Relaxed surfaces of Ga2SiS (I-42d)

Miller indices refer to the conventional cell with roughly a = 5.6 Å, c = 11.4 Å. A slab's termination, or an adsorbate's site, needn't be the most stable one. Unless it was free, the lattice is the bulk crystal's, which may come from another functional.

A (102) slab with H added as an adsorbate (16 Ga, 1 H, 8 S and 8 Si atoms), relaxed in r2SCAN with the first 16 atoms held:
33
Lattice="5.5359 0 0 0 15.773 0 0 0 19.9393" pbc="T T F"
Si 2.896 5.941 5.342
Si 2.863 9.825 5.284
S 2.7 13.827 5.729
S 2.718 1.975 5.811
Ga 1.662 7.926 6.12
Ga 1.599 11.613 6.183
Ga 1.701 4.128 6.278
Ga 1.626 15.751 6.294
Ga 4.006 9.845 7.418
Ga 3.85 6.021 7.582
Ga 4.114 13.748 7.601
Si 5.347 15.77 7.742
Ga 4.068 1.991 7.794
S 5.418 3.963 7.795
S 5.411 7.885 7.785
Si 5.403 11.766 7.769
Ga 1.255 0.006 9.662
Si 2.577 1.972 9.686
Si 2.623 5.976 9.653
S 2.641 9.924 9.656
S 2.652 13.814 9.671
Ga 1.345 3.99 9.777
Ga 1.264 7.937 9.825
Ga 0.999 11.792 9.887
Ga 4.427 1.976 11.079
Ga 4.499 13.726 11.117
Ga 4.302 5.895 11.273
Ga 4.336 10.086 11.304
S 5.486 0.03 11.708
S 5.487 3.927 11.73
Si 5.335 7.967 11.764
Si 0.086 11.921 12.161
H 0.775 8.032 12.894

A (102) slab with H added as an adsorbate (16 Ga, 1 H, 8 S and 8 Si atoms, net moment 1 μB), relaxed in r2SCAN with the first 16 atoms held:
33
Lattice="5.5359 0 0 0 15.773 0 0 0 19.9393" pbc="T T F"
Si 2.896 5.941 5.342
Si 2.863 9.825 5.284
S 2.7 13.827 5.729
S 2.718 1.975 5.811
Ga 1.662 7.926 6.12
Ga 1.599 11.613 6.183
Ga 1.701 4.128 6.278
Ga 1.626 15.751 6.294
Ga 4.006 9.845 7.418
Ga 3.85 6.021 7.582
Ga 4.114 13.748 7.601
Si 5.347 15.77 7.742
Ga 4.068 1.991 7.794
S 5.418 3.963 7.795
S 5.411 7.885 7.785
Si 5.403 11.766 7.769
S 2.612 9.917 9.638
Ga 1.258 0.112 9.667
Si 2.611 5.947 9.653
S 2.642 13.835 9.652
Si 2.696 1.999 9.752
Ga 1.328 3.932 9.817
Ga 1.091 11.844 9.846
Ga 1.261 7.911 9.884
Ga 4.339 5.825 11.247
Ga 4.468 13.742 11.167
Ga 4.339 10.062 11.275
S 5.479 0.001 11.614
Ga 4.035 1.963 11.701
S 5.486 3.905 11.703
Si 5.286 7.93 11.77
Si 0.106 11.9 12.092
H 3.567 1.907 13.175

A (102) slab with H added as an adsorbate (16 Ga, 1 H, 8 S and 8 Si atoms), relaxed in r2SCAN with the first 16 atoms held:
33
Lattice="5.5359 0 0 0 15.773 0 0 0 19.9393" pbc="T T F"
Si 2.896 5.941 5.342
Si 2.863 9.825 5.284
S 2.7 13.827 5.729
S 2.718 1.975 5.811
Ga 1.662 7.926 6.12
Ga 1.599 11.613 6.183
Ga 1.701 4.128 6.278
Ga 1.626 15.751 6.294
Ga 4.006 9.845 7.418
Ga 3.85 6.021 7.582
Ga 4.114 13.748 7.601
Si 5.347 15.77 7.742
Ga 4.068 1.991 7.794
S 5.418 3.963 7.795
S 5.411 7.885 7.785
Si 5.403 11.766 7.769
S 2.665 9.858 9.649
Ga 1.211 0.052 9.683
Si 2.582 1.982 9.697
Si 2.642 6 9.67
S 2.662 13.826 9.679
Ga 1.362 4.011 9.821
Ga 1.201 11.768 9.763
Ga 1.189 7.894 9.962
Ga 4.479 2.051 11.023
Ga 4.404 13.86 11.195
Ga 4.375 6.079 11.261
Ga 4.329 9.632 11.338
S 5.494 3.968 11.725
Si 5.368 11.789 11.745
S 5.457 0.036 11.756
Si 0.131 7.868 12.162
H 0.561 11.901 13.04

A (102) slab with H added as an adsorbate (16 Ga, 1 H, 8 S and 8 Si atoms, net moment 0.9 μB), relaxed in r2SCAN with the first 16 atoms held:
33
Lattice="5.5359 0 0 0 15.773 0 0 0 19.9393" pbc="T T F"
Si 2.896 5.941 5.342
Si 2.863 9.825 5.284
S 2.7 13.827 5.729
S 2.718 1.975 5.811
Ga 1.662 7.926 6.12
Ga 1.599 11.613 6.183
Ga 1.701 4.128 6.278
Ga 1.626 15.751 6.294
Ga 4.006 9.845 7.418
Ga 3.85 6.021 7.582
Ga 4.114 13.748 7.601
Si 5.347 15.77 7.742
Ga 4.068 1.991 7.794
S 5.418 3.963 7.795
S 5.411 7.885 7.785
Si 5.403 11.766 7.769
Ga 1.296 0.047 9.649
S 2.439 9.879 9.645
Si 2.608 2.043 9.722
S 2.619 13.783 9.661
Ga 1.506 4.177 9.941
Si 3.001 6.207 9.865
Ga 1.139 7.739 9.893
Ga 0.993 11.762 9.879
Ga 4.399 1.89 11.203
Ga 4.393 13.581 11.197
Si 4.672 7.528 11.256
Ga 4.141 9.868 11.271
S 5.5 15.656 11.634
S 0.065 3.727 11.81
Ga 4.015 5.433 12.108
Si 5.515 11.7 12.123
H 3.083 5.027 13.27

A (102) slab with H added as an adsorbate (16 Ga, 1 H, 8 S and 8 Si atoms), relaxed in r2SCAN with the first 16 atoms held:
33
Lattice="5.5359 0 0 0 15.773 0 0 0 19.9393" pbc="T T F"
Si 2.896 5.941 5.342
Si 2.863 9.825 5.284
S 2.7 13.827 5.729
S 2.718 1.975 5.811
Ga 1.662 7.926 6.12
Ga 1.599 11.613 6.183
Ga 1.701 4.128 6.278
Ga 1.626 15.751 6.294
Ga 4.006 9.845 7.418
Ga 3.85 6.021 7.582
Ga 4.114 13.748 7.601
Si 5.347 15.77 7.742
Ga 4.068 1.991 7.794
S 5.418 3.963 7.795
S 5.411 7.885 7.785
Si 5.403 11.766 7.769
S 2.686 9.87 9.626
Ga 1.282 15.771 9.638
Si 2.583 1.975 9.689
Si 2.585 6.051 9.692
S 2.69 13.805 9.661
Ga 1.374 4.013 9.804
Ga 1.122 11.818 9.838
Ga 1.133 8 9.927
Ga 4.64 9.944 10.986
Ga 4.424 1.93 11.094
Ga 4.383 5.968 11.217
Ga 4.502 13.596 11.179
S 5.476 3.878 11.694
S 5.501 15.713 11.661
H 4.31 8.59 12.138
Si 0.199 11.788 12.122
Si 0.157 7.751 12.188

A (102) slab (16 Ga, 8 S and 8 Si atoms), relaxed in r2SCAN with the first 16 atoms held:
32
Lattice="5.5359 0 0 0 15.773 0 0 0 19.9393" pbc="T T F"
Si 2.896 5.941 5.342
Si 2.863 9.825 5.284
S 2.7 13.827 5.729
S 2.718 1.975 5.811
Ga 1.662 7.926 6.12
Ga 1.599 11.613 6.183
Ga 1.701 4.128 6.278
Ga 1.626 15.751 6.294
Ga 4.006 9.845 7.418
Ga 3.85 6.021 7.582
Ga 4.114 13.748 7.601
Si 5.347 15.77 7.742
Ga 4.068 1.991 7.794
S 5.418 3.963 7.795
S 5.411 7.885 7.785
Si 5.403 11.766 7.769
Ga 1.3 0.01 9.648
S 2.65 13.812 9.643
Si 2.58 2.006 9.695
Si 2.636 6.008 9.669
S 2.645 9.893 9.652
Ga 1.344 4.027 9.837
Ga 1.084 11.754 9.857
Ga 1.239 7.933 10.011
Ga 4.391 2.024 11.148
Ga 4.468 13.644 11.164
Ga 4.369 6.167 11.254
Ga 4.431 9.85 11.323
S 5.487 0.027 11.626
S 5.467 3.948 11.705
Si 0.13 11.834 12.099
Si 0.103 7.951 12.151
